Relaxed structures: Pt3Ca on amorphous Al2O3

The learned potential PET-MAD made the oxide and the electrode by melting and quenching. DFT then relaxed the atoms toward forces of 0.1 eV/Å.

A periodic stack of oxide and electrode (Al58Ca14O87Pt41), relaxed in r2SCAN:
200
Lattice="10.5 0 0 0 10.5 0 0 0 25.5283" pbc="T T T"
O 7.432 8.223 0.192
Al 9.763 3.082 0.365
O 6.801 5.646 0.765
Al 10.381 6.147 0.829
O 8.877 1.642 1.033
O 1.589 6.15 0.994
O 1.085 2.983 1.086
O 4.175 1.441 1.242
O 3.809 4.389 1.194
Al 7.06 1.514 1.291
O 6.307 3.161 1.286
O 2.212 9.182 1.318
O 9.659 4.631 1.395
Al 4.648 10.056 1.515
O 6.399 10.378 1.506
Al 9.679 0.132 1.593
O 10.261 7.584 1.922
O 5.264 8.259 1.948
Al 7.033 8.76 1.883
Al 4.682 2.977 1.96
Al 2.606 5.299 2.137
O 0.666 0.741 2.218
Al 1.544 7.851 2.265
Al 6.79 5.689 2.566
O 8.587 9.591 2.689
Al 1.181 2.529 2.839
O 7.57 7.271 2.841
O 2.876 6.884 2.933
Al 2.106 10.423 2.934
O 7.332 1.642 3.089
Al 9.394 4.393 3.142
O 3.893 10.132 3.15
O 7.671 4.363 3.326
Al 4.531 7.339 3.297
O 1.959 4.274 3.425
O 5.263 5.731 3.381
Al 9.209 7.637 3.379
O 10.167 2.936 3.731
O 5.092 3.073 3.659
O 1.271 9.029 3.723
O 2.22 1.509 3.851
O 9.756 5.91 3.861
Al 7.897 0.406 4.212
Al 6.909 2.998 4.232
Al 4.721 9.981 4.744
O 9.61 0.204 4.837
O 4.698 8.201 4.816
Al 4.666 4.302 4.915
O 6.403 10.416 4.992
O 9.671 7.967 5.106
Al 9.875 1.942 5.237
Al 0.265 9.363 5.195
Al 2.158 4.76 5.283
O 8.106 2.117 5.357
O 3.662 5.733 5.421
Al 2.5 1.755 5.606
O 3.22 3.356 5.625
Al 9.838 6.202 5.623
O 6.239 4 5.665
O 3.567 0.281 5.873
O 0.805 5.409 6.115
O 0.82 1.998 6.19
Al 4.467 7.112 6.248
O 1.146 9.68 6.627
O 8.624 5.552 6.656
O 6.019 6.59 6.826
Al 6.927 5.059 6.972
Ca 6.781 1.22 7.134
O 3.435 8.079 7.239
Al 2.838 9.733 7.236
Ca 0.346 0.686 8.327
Ca 10.204 4.68 8.461
Ca 6.992 7.486 8.742
Pt 5 2.192 9.02
Pt 6.892 4.199 9.239
Pt 4.353 4.747 9.179
Pt 8.658 2.224 9.286
Pt 2.518 2.86 9.339
Pt 5.371 10.045 9.316
Pt 2.932 0.282 9.419
Ca 3.167 7.58 9.463
Pt 7.902 10.275 9.488
Pt 2.125 5.045 10.594
Pt 0.301 6.815 10.747
Pt 0.413 2.873 10.844
Pt 8.357 5.906 10.761
Pt 9.015 8.591 11.115
Pt 1.18 9.444 11.063
Pt 9.521 0.739 11.448
Pt 6.406 8.808 11.394
Ca 6.204 1.338 11.619
Pt 8.408 3.407 11.565
Pt 3.827 9.493 11.63
Ca 5.126 5.136 11.83
Pt 2.328 1.275 11.878
Pt 2.351 7.154 12.397
Pt 2.421 3.83 12.888
Pt 7.514 7.028 13.153
Ca 10.196 5.04 13.257
Pt 4.864 7.567 13.274
Pt 0.01 8.428 13.262
Pt 7.201 4.354 13.589
Pt 8.047 9.609 13.559
Pt 8.661 1.819 13.745
Pt 5.417 10.122 13.835
Pt 0.877 1.881 13.951
Pt 3.658 1.802 14.055
Ca 2.497 9.507 14.282
Pt 3.37 5.841 14.468
Pt 6.268 1.869 14.743
Pt 1.06 6.768 15.152
Pt 10.096 10.36 15.189
Pt 5.025 4.062 15.265
Pt 9.089 7.781 15.378
Ca 6.392 6.528 15.724
Ca 2.069 3.77 16.035
Pt 9.915 2.472 16.112
Pt 7.655 3.7 16.095
Pt 4.345 0.575 16.272
Pt 9.663 5.377 16.419
Pt 1.771 0.857 16.472
Ca 7.66 0.245 16.721
Ca 0.537 8.609 17.46
Ca 5.665 2.741 18.027
Al 0.598 2.184 18.259
O 1.801 3.529 18.306
Al 8.54 4.378 18.453
O 6.734 9.45 18.698
O 7.67 1.441 18.826
O 3.532 8.28 18.999
O 6.812 4.443 19.09
O 9.721 3.114 19.209
O 9.38 8.053 19.215
Al 5.138 8.722 19.219
Al 2.132 4.861 19.306
O 6.085 7.139 19.315
O 1.37 6.558 19.375
Al 7.663 8.087 19.453
O 0.191 0.823 19.578
O 3.847 5.107 19.674
Al 5.587 5.466 19.745
Al 6.593 0.466 19.872
Al 9.066 1.552 20.017
O 9.301 5.36 19.961
Al 10.235 6.807 20.093
O 5.388 1.743 20.19
Al 2.55 7.626 20.222
O 5.336 9.724 20.702
Al 1.225 0.237 20.895
O 8.128 0.185 20.89
Al 10.113 4.043 20.917
O 1.531 8.92 20.899
O 1.439 4.391 20.954
O 2.579 1.208 21.091
O 7.565 8.019 21.278
Al 4.12 1.804 21.386
O 9.582 2.461 21.538
O 5.931 5.489 21.558
O 3.028 6.696 21.668
O 4.157 3.525 21.948
Al 2.91 4.862 21.86
O 10.431 7.035 21.897
Al 8.197 9.491 22.143
Al 6.387 7.059 22.193
Al 5.189 9.742 22.441
Al 5.796 3.962 22.485
Al 0.715 8.575 22.505
O 0.407 10.377 22.502
O 7.057 2.756 22.598
O 9.424 4.672 22.599
O 4.968 8.015 22.772
O 4.688 0.899 22.945
Al 8.911 2.977 23.124
Al 9.24 6.332 23.135
O 6.802 9.957 23.106
O 9.284 8.656 23.261
Al 3.462 7.069 23.437
Al 6.982 1.189 23.495
O 8.725 1.132 23.634
O 2.876 5.286 23.624
O 7.372 6.607 23.598
O 2.104 8.339 23.805
Al 10.371 0.617 24.058
O 5.591 4.28 24.234
O 0.148 2.513 24.347
O 3.37 2.776 24.657
O 1.613 0.555 24.792
O 8.408 3.634 24.822
O 9.756 6.761 24.844
Al 4.476 1.301 24.867
Al 3.944 4.645 24.889
O 4.58 6.599 24.863
O 6.257 1.504 25.031
Al 9.017 8.426 24.979
Al 1.763 2.288 25.128
Al 6.334 6.901 25.123
Al 2.435 9.541 25.134
O 4.142 10.007 25.229
Al 6.855 4.076 25.443
O 9.863 9.87 25.507

A periodic stack of oxide and electrode (Al58Ca14O87Pt41), relaxed in r2SCAN:
200
Lattice="10.5 0 0 0 10.5 0 0 0 26.3958" pbc="T T T"
O 0.875 2.08 0.085
O 6.291 8.766 0.053
O 5.644 3.717 0.533
Al 2.337 6.021 0.536
Al 10.342 0.659 0.681
O 8.446 4.913 0.719
Al 5.219 2.008 0.772
O 5.881 6.208 0.752
O 3.473 1.568 0.862
O 2.562 4.32 0.913
O 1.257 10.041 1.027
Al 3.055 10.323 0.968
O 9.405 8.385 1.086
O 0.558 6.191 1.156
Al 0.638 8.082 1.194
Al 2.189 2.737 1.279
Al 6.795 4.833 1.422
Al 5.156 7.769 1.489
O 3.534 6.833 1.832
O 4.416 9.582 1.841
Al 9.607 5.591 1.882
O 9.659 1.378 2.145
O 5.634 1.657 2.443
O 7.391 10.003 2.658
O 8.521 6.612 2.884
O 1.313 7.923 2.895
Al 5.666 10.389 2.938
O 1.778 2.487 3.006
O 10.136 4.272 2.959
O 6.076 7.802 2.982
O 6.829 4.416 3.097
Al 0.014 2.54 3.242
Al 7.871 8.343 3.314
Al 2.707 6.776 3.444
Al 8.639 0.577 3.486
Al 6.073 2.928 3.826
O 9.33 9.358 3.948
O 2.114 5.176 4.042
O 7.392 1.699 4.241
Al 7.49 5.867 4.248
Al 0.233 8.332 4.187
O 4.341 3.144 4.42
O 9.934 1.476 4.543
Al 2.528 3.378 4.536
Al 0.203 5.075 4.531
O 5.313 9.812 4.548
O 3.492 7.717 4.772
Al 5.518 7.864 4.809
O 5.739 6.011 4.954
O 7.516 7.671 4.985
O 8.857 5.044 5.102
O 0.239 6.79 5.073
O 0.747 3.534 5.293
O 0.966 9.371 5.372
O 6.463 3.481 5.711
Al 7.385 1.861 6.031
Al 2.483 8.602 6.002
Al 10.293 2.265 6.083
O 2.869 2.285 6.215
Al 9.927 10.016 6.198
Al 4.604 2.775 6.253
Al 5.099 10.115 6.305
Al 5.873 5.066 6.402
O 8.43 0.45 6.468
O 5.667 1.29 6.527
O 3.32 10.057 6.534
O 5.777 8.476 6.592
Al 8.686 4.797 6.832
O 8.825 2.968 6.872
Al 0.068 7.087 6.873
O 9.355 8.419 6.861
O 0.51 0.906 6.996
Al 7.475 7.918 7.081
O 4.571 4.294 7.231
O 7.253 5.843 7.229
Al 2.376 0.954 7.348
O 1.679 7.666 7.258
O 9.905 5.696 7.671
Ca 8.88 1.197 8.686
Ca 4.064 4.957 9.355
Ca 1.686 8.501 9.358
Pt 7.356 8.782 9.518
Pt 3.141 0.652 9.624
Pt 4.582 8.901 9.662
Pt 5.93 0.613 9.858
Ca 8.769 5.828 10.023
Pt 0.522 0.635 10.513
Pt 2.036 2.912 10.511
Pt 7.242 2.839 10.702
Pt 1.285 5.347 10.702
Pt 9.933 3.146 10.771
Pt 9.651 8.732 10.754
Pt 4.66 2.616 11.025
Pt 6.029 7.156 10.968
Pt 3.215 7.127 11.202
Pt 8.215 0.389 11.295
Pt 6.01 4.756 11.972
Pt 1.297 9.247 12.267
Pt 2.726 1.183 12.383
Pt 0.1 6.862 12.425
Ca 4.835 9.732 12.382
Ca 3.204 4.666 12.818
Pt 0.456 4.179 13.053
Ca 7.984 8.049 13.181
Ca 10.222 0.905 13.349
Ca 8.252 3.408 13.28
Pt 4.969 6.919 13.359
Pt 7.368 0.464 13.821
Pt 2.399 7.539 13.919
Ca 5.193 2.283 14.021
Pt 6.939 5.594 14.445
Pt 2.112 10.332 14.585
Pt 2.145 2.508 14.655
Pt 0.04 8.41 14.74
Pt 9.572 5.817 14.881
Pt 1.654 5.199 15.241
Pt 10.242 3.104 15.398
Pt 4.143 8.995 15.443
Pt 3.906 6.36 15.768
Pt 6.425 7.843 15.77
Pt 8.579 9.379 16.111
Pt 3.803 1.069 16.205
Pt 6.171 10.452 16.187
Pt 8.102 4.122 16.333
Pt 0.245 0.443 16.359
Pt 8.326 1.505 16.38
Pt 3.587 3.799 16.548
Pt 5.961 2.579 16.801
Pt 5.839 5.21 16.942
Ca 1.842 8.198 17.013
Ca 0.944 3.48 17.837
Ca 7.858 6.964 17.941
Al 10.217 0.488 18.791
Al 4.798 4.151 18.826
Ca 6.713 0.974 19.039
O 2.895 8.057 18.956
O 0.285 2.035 19.439
O 0.213 4.779 19.548
O 6.103 7.4 19.575
O 0.429 9.455 19.637
O 8.671 10.494 19.588
Al 4.336 7.349 19.757
O 5.199 2.879 19.989
O 3.938 5.472 19.95
O 8.983 7.311 20.252
Al 1.983 8.804 20.301
Al 10.375 6.154 20.567
Al 9.272 9.188 20.607
Al 0.124 3.297 20.736
Al 7.175 7.313 20.95
O 1.224 7.292 21.078
O 3.972 8.492 21.129
Al 3.107 4.65 21.252
O 1.884 3.344 21.358
O 6.591 1.019 21.458
O 7.546 8.911 21.585
Al 5.316 2.396 21.684
O 2.054 10.029 21.723
O 9.479 2.418 21.782
O 10.174 5.048 21.919
O 6.809 6.069 22.019
O 3.993 1.148 22.343
Al 7.947 1.983 22.314
O 4.154 3.684 22.349
O 9.935 9.511 22.294
Al 3.757 9.69 22.409
O 6.747 3.228 22.603
Al 6.796 10.107 22.579
Al 2.733 2.393 22.689
O 2.782 5.697 22.681
Al 1.863 7.157 22.717
Al 0.784 0.046 22.815
Al 6.822 4.891 23.222
O 1.212 1.621 23.466
O 2.864 8.374 23.527
O 5.358 9.673 23.549
O 7.801 0.691 23.619
Al 9.982 5.412 23.556
O 0.292 7.018 23.664
Al 9.875 8.573 23.836
Al 3.692 4.769 23.906
O 8.323 5.191 24.185
O 2.727 3.317 24.328
O 5.454 4.906 24.367
O 0.715 9.65 24.438
O 8.446 8.377 24.706
O 0.041 4.223 24.821
Al 1.13 2.805 24.85
Al 2.199 8.872 25.052
Al 7.704 1.136 25.326
Al 5.314 9.811 25.351
O 3.442 5.769 25.464
O 8.232 2.689 25.557
Al 8.871 4.212 25.551
O 3.557 9.816 25.711
O 5.974 0.935 25.896
Al 4.987 5.173 26.046
O 8.825 0.118 26.241
O 1.842 7.739 26.292
Al 8.179 8.88 26.336

A periodic stack of oxide and electrode (Al58Ca14O87Pt41), relaxed in r2SCAN:
200
Lattice="10.5 0 0 0 10.5 0 0 0 26.8091" pbc="T T T"
O 4.769 2.227 0.01
O 7.016 3.772 0.096
O 10.269 7.181 0.072
Al 5.322 3.917 0.312
Al 5.843 8.421 0.312
O 5.938 10.141 0.276
O 7.595 7.951 0.659
O 0.541 1.485 0.775
Al 2.594 5.165 0.864
Al 0.794 3.231 0.954
Al 5.857 1.139 1.061
O 0.413 9.451 1.177
O 4.44 8.05 1.293
Al 8.067 3.347 1.413
O 7.566 1.581 1.666
O 2.417 3.558 1.753
O 9.84 3.763 1.799
O 1.731 6.42 1.794
Al 0.357 7.712 1.776
O 5.038 4.05 2.13
Al 0.776 0.369 2.218
Al 7.831 7.605 2.37
O 4.728 1.324 2.462
O 7.728 4.668 2.532
O 9.404 6.797 2.533
Al 3.789 2.869 2.727
O 6.255 6.864 2.792
Al 4.621 7.586 2.939
O 2.305 0.468 2.983
Al 6.142 5.105 3.032
Al 8.134 0.484 3.056
Al 9.512 5.045 3.17
O 7.877 9.142 3.273
O 9.92 0.682 3.379
Al 3.918 0.117 3.514
Al 1.914 6.506 3.545
O 1.081 8.106 3.58
O 3.649 6.306 3.759
O 4.514 8.973 4.039
O 0.651 5.421 4.15
O 7.122 1.096 4.27
O 3.519 3.096 4.452
O 8.872 4.341 4.678
O 5.961 5.077 4.748
O 4.194 0.704 5.142
Al 7.999 8.662 5.092
Al 10.278 0.779 5.234
Al 0.641 8.673 5.241
O 0.522 2.491 5.329
O 7.991 6.958 5.28
O 9.547 9.444 5.409
Al 7.578 5.286 5.505
Al 2.109 3.188 5.666
Al 4.351 5.43 5.661
O 1.326 10.293 5.681
Al 4.534 2.357 5.923
Al 4.96 8.786 5.869
Al 7.213 0.853 5.957
Al 9.427 3.322 6.047
O 2.511 4.93 5.995
Al 0.867 5.643 5.961
O 6.671 9.511 5.989
O 8.896 1.544 6.173
Al 2.88 0.318 6.31
O 4.574 7.096 6.271
O 1.131 7.346 6.265
O 4.889 3.975 6.665
O 2.904 2.026 6.774
O 5.994 1.765 6.858
O 7.768 4.161 6.877
O 10.421 4.558 6.922
O 3.831 9.549 7.085
Al 6.308 3.464 7.739
Ca 2.964 7.535 8.066
Ca 9.245 4.845 8.877
Ca 5.196 0.208 8.953
Pt 7.517 2.511 9.756
Pt 5.908 4.641 9.825
Pt 8.049 0.054 10.041
Pt 4.635 6.802 10.327
Pt 7.332 6.689 10.521
Pt 9.914 1.898 10.688
Pt 5.138 2.393 10.718
Pt 3.262 8.964 10.791
Pt 0.643 8.775 10.982
Pt 5.97 8.944 11.009
Pt 1.666 0.676 11.128
Pt 2.053 6.524 11.069
Pt 3.504 4.373 11.162
Pt 10 6.485 11.21
Pt 8.362 4.352 11.5
Pt 0.841 4.16 11.604
Pt 8.574 8.692 11.673
Pt 4.193 0.483 12.096
Ca 7.168 1.059 12.525
Ca 5.464 5.896 12.874
Pt 10.26 10.406 12.898
Pt 9.571 2.736 13.144
Pt 8.199 6.455 13.208
Pt 4.657 2.964 13.261
Ca 2.268 8.457 13.496
Ca 1.887 2.091 13.64
Pt 2.789 5.156 13.648
Pt 6.519 8.647 13.661
Ca 0.065 5.523 14.368
Pt 7.877 4.142 14.574
Pt 8.995 8.601 14.605
Pt 4.83 10.356 14.882
Pt 8.833 0.863 14.964
Pt 6.449 2.002 15.125
Pt 4.86 7.647 15.447
Pt 5.208 4.765 15.471
Pt 0.477 9.973 15.494
Pt 3.932 2.275 15.691
Pt 7.347 6.602 15.71
Pt 10.206 2.972 15.761
Pt 2.543 6.598 16.037
Pt 2.077 4.076 16.144
Pt 2.836 9.269 16.23
Ca 7.078 9.56 16.434
Pt 1.675 1.392 16.625
Ca 7.432 3.499 17.329
Ca 0.212 7.784 17.36
Pt 4.447 3.72 17.928
Ca 4.067 0.757 18.023
Ca 5.145 6.45 18.056
Pt 8.411 6.146 18.158
Ca 0.119 4.065 18.402
O 8.767 2.712 19.306
O 1.023 7.724 19.643
O 3.822 7.418 19.75
O 5.158 10.192 19.791
O 1.715 4.913 19.9
Al 2.285 6.565 20.05
Al 4.665 3.558 20.249
Al 9.523 1.508 20.446
O 0.763 2.243 20.522
Al 4.091 8.989 20.519
O 10.221 10.294 20.518
O 7.877 0.382 20.585
Al 7.763 3.353 20.605
Al 8.558 6.338 20.611
O 2.538 10.029 20.557
Al 0.999 9.106 20.654
Al 6.183 0.72 20.779
O 6.148 2.54 20.751
O 3.275 2.46 20.88
Al 1.847 3.626 21.021
O 7.346 4.966 21.131
O 8.213 7.975 21.14
Al 2.094 1.146 21.154
Al 8.737 9.559 21.373
O 4.621 4.895 21.598
O 8.783 2.495 21.845
O 2.361 6.597 21.881
O 9.79 5.982 22.057
O 4.441 8.439 22.174
O 5.619 0.411 22.41
Al 4.134 6.552 22.436
O 0.725 8.658 22.369
Al 6.247 4.783 22.603
Al 0.763 6.882 22.618
O 1.463 0.924 22.786
O 1.941 3.684 22.783
O 5.915 6.447 23.13
O 9.147 10.088 23.059
Al 8.568 2.805 23.572
O 5.197 3.327 23.551
O 7.753 4.401 23.615
Al 4.953 9.54 23.573
Al 0.416 10.121 23.556
Al 5.734 1.65 23.682
Al 3.461 3.9 23.725
Al 9.335 5.368 23.732
Al 1.078 2.436 23.959
O 3.652 5.653 24.045
O 10.077 3.564 24.088
O 6.677 9.111 24.147
O 7.466 1.506 24.222
O 0.43 6.188 24.236
Al 6.754 7.324 24.364
Al 8.044 10.274 24.432
O 4.612 0.614 24.563
O 3.921 8.49 24.684
O 0.176 1.09 24.834
O 8.414 6.895 24.775
O 2.697 2.667 24.902
O 0.925 9.178 25.007
Al 4.049 6.626 25.49
Al 2.532 8.908 25.645
Al 3.569 1.346 25.771
O 5.733 7.147 25.818
O 8.993 9.707 25.818
Al 0.881 6.258 25.899
O 2.421 7.125 26.131
Al 8.863 7.965 26.194
Al 0.418 0.033 26.291
O 2.519 0.051 26.347
O 1.192 4.649 26.647
O 4.091 5.148 26.703

A periodic stack of oxide and electrode (Al58Ca14O87Pt41), relaxed in r2SCAN:
200
Lattice="10.5 0 0 0 10.5 0 0 0 26.5346" pbc="T T T"
O 7.632 9.886 0.08
Al 3.366 1.508 0.216
O 4.21 3.06 0.222
Al 8.886 5.517 0.429
O 5.307 7.805 0.399
Al 1.679 5.813 0.51
O 4.692 0.198 0.562
O 8.329 3.81 0.69
Al 4.046 9.054 0.699
Al 5.834 3.462 0.797
Al 9.42 9.862 0.775
Al 6.409 0.277 0.992
O 6.758 1.979 1.015
O 0.009 5.418 1.045
O 7.776 6.648 0.959
O 9.526 1.083 1.132
O 0.811 9.747 1.145
O 1.984 7.418 1.226
Al 0.927 1.033 1.528
O 5.385 5.066 1.639
Al 6.213 6.695 1.566
Al 8.534 2.393 1.869
O 2.678 1.577 2.041
O 2.165 4.886 2.095
O 9.136 8.8 2.143
O 3.67 9.143 2.45
O 10.294 2.965 2.606
Al 0.448 4.627 2.637
Al 3.848 5.002 2.649
O 6.444 9.955 2.621
Al 2.56 7.798 2.848
O 6.543 7.377 3.223
Al 7.716 8.789 3.212
O 0.556 0.48 3.297
Al 10.424 9.322 3.32
O 7.703 2.178 3.385
O 3.856 6.647 3.356
Al 3.321 2.243 3.572
Al 4.867 9.927 3.564
O 4.169 3.761 3.775
O 1.174 8.149 3.885
O 4.731 1.141 3.983
Al 0.263 2.018 4.061
O 10.415 5.264 4.13
O 8.949 9.376 4.404
Al 6.478 1.735 4.529
O 1.818 2.805 4.505
Al 5.223 7.171 4.466
O 4.934 8.828 4.91
O 9.741 1.574 5.395
O 7.028 0.411 5.576
Al 8.733 0.078 5.679
O 6.194 3.013 5.681
Al 1.951 4.314 5.71
O 5.451 5.968 5.687
Al 1.152 7.609 5.685
Al 9.789 5.404 5.771
O 2.054 6.09 5.88
Al 4.979 4.265 6.146
O 8.163 5.005 6.289
O 10.058 7.077 6.308
O 0.33 4.026 6.461
O 1.605 9.055 6.497
O 3.358 3.787 6.615
O 7.4 7.79 6.654
Al 10.155 2.446 6.903
Al 7.367 3.543 6.981
Al 6.85 6.127 7.074
Ca 5.902 9.462 7.054
O 9.445 9.784 7.071
O 8.58 2.501 7.638
O 6.024 4.508 7.598
Al 8.977 8.016 7.599
Al 0.717 10.045 7.631
O 0.781 1.361 7.658
Ca 2.762 2.405 8.514
Ca 2.234 6.364 8.631
Pt 7.304 6.562 9.434
Pt 4.561 10.297 9.447
Ca 9.249 1.398 9.61
Pt 9.932 6.601 9.744
Pt 0.676 8.886 9.696
Pt 8.503 8.865 10.063
Pt 2.195 0.389 10.41
Pt 3.187 8.409 10.481
Pt 0.55 4.287 10.622
Pt 5.785 4.76 10.577
Pt 8.482 4.604 10.691
Pt 5.832 8.306 10.734
Pt 6.729 0.244 10.784
Pt 3.147 4.196 10.833
Pt 4.54 1.976 10.878
Pt 1.529 6.645 11.44
Pt 7.028 2.653 11.495
Pt 0.804 2.002 11.704
Pt 4.182 6.375 11.849
Pt 8.99 0.708 12.306
Ca 0.105 8.925 12.549
Pt 9.848 5.914 12.721
Pt 7.617 8.938 12.694
Pt 9.184 3.277 12.996
Pt 4.893 3.677 12.995
Ca 6.904 5.94 12.966
Ca 3.193 0.412 13.079
Pt 5.125 8.367 13.386
Ca 1.944 4.346 13.568
Pt 2.652 7.721 13.628
Ca 6.641 0.836 13.808
Pt 0.298 1.373 14.215
Pt 8.725 7.524 14.612
Pt 6.974 3.581 14.769
Pt 0.625 6.906 15.033
Pt 9.354 4.881 15.164
Pt 1.187 9.505 15.156
Pt 4.771 2.152 15.385
Pt 4.768 4.797 15.425
Pt 9.044 10.101 15.41
Pt 6.709 8.875 15.536
Pt 4.351 10.016 15.617
Pt 4.432 7.338 15.738
Pt 2.358 1.254 15.857
Pt 8.898 2.283 15.859
Pt 0.807 3.431 16.242
Pt 2.462 5.585 16.213
Ca 7.166 6.026 16.744
Ca 6.901 0.729 17.239
Ca 2.231 8.274 17.387
Ca 3.493 3.323 17.504
Ca 0.151 1.027 17.944
Al 10.219 4.459 18.206
O 8.845 5.718 18.301
O 0.255 8.356 19.128
Al 9.668 6.959 19.174
O 10.217 3 19.276
O 0.553 5.69 19.398
O 8.74 0.603 19.577
O 3.485 3.931 19.652
O 2.01 1.182 19.902
O 6.052 5.836 20.148
O 8.238 7.962 20.188
Al 8.983 2.255 20.259
Al 2.411 2.789 20.462
O 7.677 3.346 20.467
Al 4.482 5.064 20.526
Al 8.592 9.72 20.649
Al 0.851 8.562 20.745
Al 1.635 5.673 20.768
O 2.539 9.07 20.761
O 3.347 6.358 20.957
Al 6.803 7.231 21.004
Al 3.005 0.322 21.093
Al 6.923 4.618 21.227
O 1.638 4.014 21.494
O 10.152 9.552 21.591
O 0.884 7.023 21.666
O 5.488 8.226 21.668
O 3.386 2.025 21.81
O 5.328 4.03 21.785
Al 3.665 8.016 21.779
O 7.378 10.176 21.88
O 9.28 1.971 22.05
O 7.478 6.034 22.237
O 3.973 10.121 22.432
Al 4.829 2.574 22.729
Al 5.756 9.899 22.65
Al 7.928 1.162 23.056
O 6.09 1.371 23.102
O 9.881 5.035 23.123
Al 9.836 3.238 23.217
Al 2.243 3.792 23.184
Al 0.549 6.424 23.385
Al 10.168 9.436 23.372
O 2.065 5.495 23.499
O 3.037 7.985 23.461
O 9.733 7.652 23.564
Al 8.453 6.34 23.733
O 0.975 2.698 23.827
O 3.845 3.507 23.923
O 1.14 10.182 23.976
O 8.719 10.287 24.015
O 8.444 2.65 24.24
Al 3.43 9.671 24.237
O 5.291 9.222 24.349
Al 2.925 6.578 24.634
O 7.375 7.609 24.625
Al 1.558 1.229 24.721
O 4.728 6.223 24.672
O 3.301 0.895 24.876
Al 5.674 7.635 25.095
O 8.581 5.316 25.218
Al 8.254 9.029 25.198
Al 4.389 4.412 25.376
O 1.215 6.954 25.351
Al 7.845 3.721 25.463
O 6.15 4.043 25.645
O 9.877 8.834 25.914
O 2.902 8.955 25.895
O 2.958 5.276 26.002
O 1.508 1.598 26.437
Al 1.174 8.489 26.403
